Relaxed point defects in ZnCd4Te5 (I-4)

Each is one defect in a periodic cell, named by the atoms that it adds and removes. Nearby atoms may have rearranged, and its site needn't be the most stable one. Unless it was free, the lattice is the bulk crystal's, which may come from another functional.

One Te vacancy (Cd20Te24Zn5, charge +2), relaxed in r2SCAN+rVV10:
49
Lattice="0 10.1547 0 -10.1547 0 0 -5.0774 5.0774 16.0882" pbc="T T T"
Zn -10.144 10.151 0.019
Te -8.195 0.981 1.47
Te -1.945 9.17 1.466
Te -4.099 3.112 1.742
Te -6.053 7.04 1.74
Zn -5.076 5.074 3.177
Cd -7.141 9.182 3.217
Cd -3.012 11.118 3.211
Cd -8.907 2.575 3.6
Cd -1.254 7.57 3.601
Te -6.995 4.173 4.746
Te -3.163 5.977 4.753
Te -5.075 10.154 4.836
Te -11.186 1.916 4.973
Te -9.127 8.232 4.97
Cd -6.083 2.078 6.462
Cd -2.059 4.061 6.519
Cd -8.096 6.088 6.517
Cd -4.072 8.075 6.466
Zn -10.153 10.15 6.503
Te -12.104 9.178 7.95
Te -8.201 11.129 7.949
Te -10.157 5.081 8.082
Te -4.126 3.132 8.154
Te -6.029 7.013 8.154
Cd -7.156 9.126 9.628
Cd -13.146 11.179 9.63
Zn -5.071 5.074 9.656
Cd -11.174 7.162 9.671
Cd -9.125 13.152 9.666
Te -7.014 4.12 11.148
Te -13.283 6.036 11.146
Te -5.075 10.158 11.212
Te -11.122 12.106 11.349
Te -9.173 8.202 11.352
Cd -12.224 4.072 12.83
Cd -8.069 6.081 12.836
Cd -4.058 8.103 12.781
Zn -10.141 10.158 12.8
Cd -6.089 12.207 12.784
Te -12.065 9.133 14.322
Te -8.224 11.176 14.335
Te -10.147 5.077 14.458
Te -14.319 13.314 14.541
Te -5.974 6.998 14.55
Cd -7.575 8.891 15.703
Cd -12.723 11.414 15.695
Cd -11.126 7.142 16.078
Cd -9.176 13.167 16.084

One Te vacancy (Cd20Te24Zn5, charge -2), relaxed in r2SCAN+rVV10:
49
Lattice="0 10.1547 0 -10.1547 0 0 -5.0774 5.0774 16.0882" pbc="T T T"
Cd -2.012 4.012 0.04
Cd -4.165 8.083 0.012
Zn -9.873 9.82 0.37
Cd -6.715 2.167 0.758
Te -2.02 9.172 1.539
Te -4.112 3.148 1.718
Te -10.115 5.073 1.656
Te -6.125 7.122 1.78
Cd -8.017 9.487 2.185
Cd -8.595 2.813 2.695
Zn -5.054 5.123 3.21
Cd -3.006 1.057 3.318
Cd -11.147 7.178 3.269
Te -5.27 10.11 4.577
Te -10.853 2.008 4.681
Te -6.986 4.142 4.752
Te -3.114 6.061 4.772
Te -9.062 8.331 4.801
Cd -12.121 3.976 6.312
Cd -8.064 6.186 6.348
Cd -4.111 8.235 6.319
Zn -10.125 10.211 6.312
Cd -6.022 12.15 6.338
Te -12.079 9.252 7.881
Te -8.181 11.121 7.942
Te -10.128 5.107 8
Te -4.069 3.127 8.098
Te -6.001 7.044 8.12
Cd -11.188 7.176 9.621
Cd -9.104 13.186 9.646
Zn -5.059 5.076 9.651
Cd -7.166 9.112 9.664
Cd -13.135 11.191 9.672
Te -7.047 4.192 11.224
Te -13.266 6.032 11.183
Te -5.051 10.088 11.276
Te -9.174 8.133 11.412
Te -11.076 12.105 11.398
Cd -6.134 12.191 12.828
Zn -10.166 10.094 12.919
Cd -12.127 4.096 12.964
Cd -14.227 8.03 12.998
Cd -8.114 6.082 13.167
Te -8.213 11.09 14.413
Te -12.048 9.061 14.47
Te -14.271 13.207 14.503
Te -10.323 5.268 14.776
Te -5.897 6.856 14.808
Cd -13.113 11.133 16.069

One Te vacancy (Cd20Te24Zn5), relaxed in r2SCAN+rVV10:
49
Lattice="0 10.1547 0 -10.1547 0 0 -5.0774 5.0774 16.0882" pbc="T T T"
Cd -4.127 8.15 0.07
Cd -8.762 6.053 0.647
Te -8.204 0.916 1.474
Te -1.899 9.051 1.557
Te -6.126 6.956 1.665
Te -4.113 3.1 1.751
Cd -10.665 6.628 2.619
Zn -4.968 5.166 3.215
Cd -2.933 11.081 3.183
Cd -7.104 9.07 3.251
Cd -8.877 2.705 3.468
Te -2.86 6.091 4.484
Te -6.937 4.201 4.755
Te -9.274 8.157 4.803
Te -5.042 10.175 4.828
Te -11.116 1.971 4.936
Cd -3.921 8.024 6.295
Cd -2.071 4.176 6.38
Cd -8.09 6.205 6.444
Zn -10.142 10.098 6.379
Cd -6.063 2.091 6.465
Te -12.079 9.193 7.937
Te -8.207 11.094 7.914
Te -10.132 5.093 8.048
Te -4.075 3.201 8.129
Te -5.958 7.075 8.083
Cd -13.165 11.198 9.62
Cd -9.132 13.14 9.642
Zn -5.072 5.14 9.652
Cd -11.17 7.15 9.681
Cd -7.163 9.122 9.664
Te -7.024 4.147 11.144
Te -13.287 6.063 11.212
Te -5.082 10.18 11.25
Te -9.248 8.281 11.422
Te -11.139 12.126 11.362
Cd -8.093 6.128 12.854
Cd -14.096 8.181 12.9
Cd -6.051 12.277 12.872
Cd -12.261 14.201 12.928
Zn -10.31 10.201 12.982
Te -8.259 11.22 14.358
Te -10.174 5.147 14.493
Te -5.99 7.053 14.556
Te -12.277 9.439 14.626
Te -14.266 13.23 14.67
Cd -7.496 8.999 15.815
Cd -11.232 7.259 16.048
Zn -5.168 15.193 16.079

One Te vacancy (Cd20Te24Zn5, charge +1, atomic moments summing to 0.4 μB), relaxed in r2SCAN+rVV10:
49
Lattice="0 10.1547 0 -10.1547 0 0 -5.0774 5.0774 16.0882" pbc="T T T"
Cd -4.177 8.131 0.02
Cd -8.487 6.198 0.406
Te -8.222 0.916 1.466
Te -1.944 9.077 1.49
Te -6.096 6.987 1.741
Te -4.107 3.063 1.752
Cd -10.771 6.926 2.829
Zn -4.965 5.105 3.209
Cd -2.933 11.069 3.213
Cd -7.09 9.148 3.263
Cd -8.862 2.657 3.503
Te -2.89 6.06 4.504
Te -6.934 4.187 4.741
Te -5.027 10.174 4.849
Te -11.123 1.975 4.928
Te -9.189 8.17 4.854
Cd -3.941 8.01 6.322
Cd -2.066 4.159 6.409
Zn -10.165 10.127 6.395
Cd -6.068 2.089 6.483
Cd -8.078 6.137 6.476
Te -12.076 9.171 7.931
Te -8.207 11.077 7.91
Te -4.077 3.197 8.125
Te -10.132 5.077 8.056
Te -5.963 7.052 8.091
Cd -13.168 11.184 9.6
Cd -9.131 13.12 9.646
Zn -5.061 5.13 9.654
Cd -11.17 7.137 9.692
Cd -7.182 9.095 9.664
Te -7.022 4.15 11.138
Te -13.289 6.05 11.224
Te -5.088 10.168 11.227
Te -9.252 8.268 11.437
Te -11.146 12.107 11.356
Cd -6.094 12.247 12.821
Cd -8.093 6.109 12.858
Cd -14.13 8.176 12.873
Cd -12.24 14.188 12.906
Zn -10.292 10.2 12.967
Te -8.252 11.215 14.37
Te -10.188 5.149 14.494
Te -5.992 7.061 14.556
Te -12.255 9.391 14.594
Te -14.327 13.268 14.625
Cd -7.534 8.975 15.802
Zn -5.173 5.075 16.068
Cd -11.232 7.24 16.071
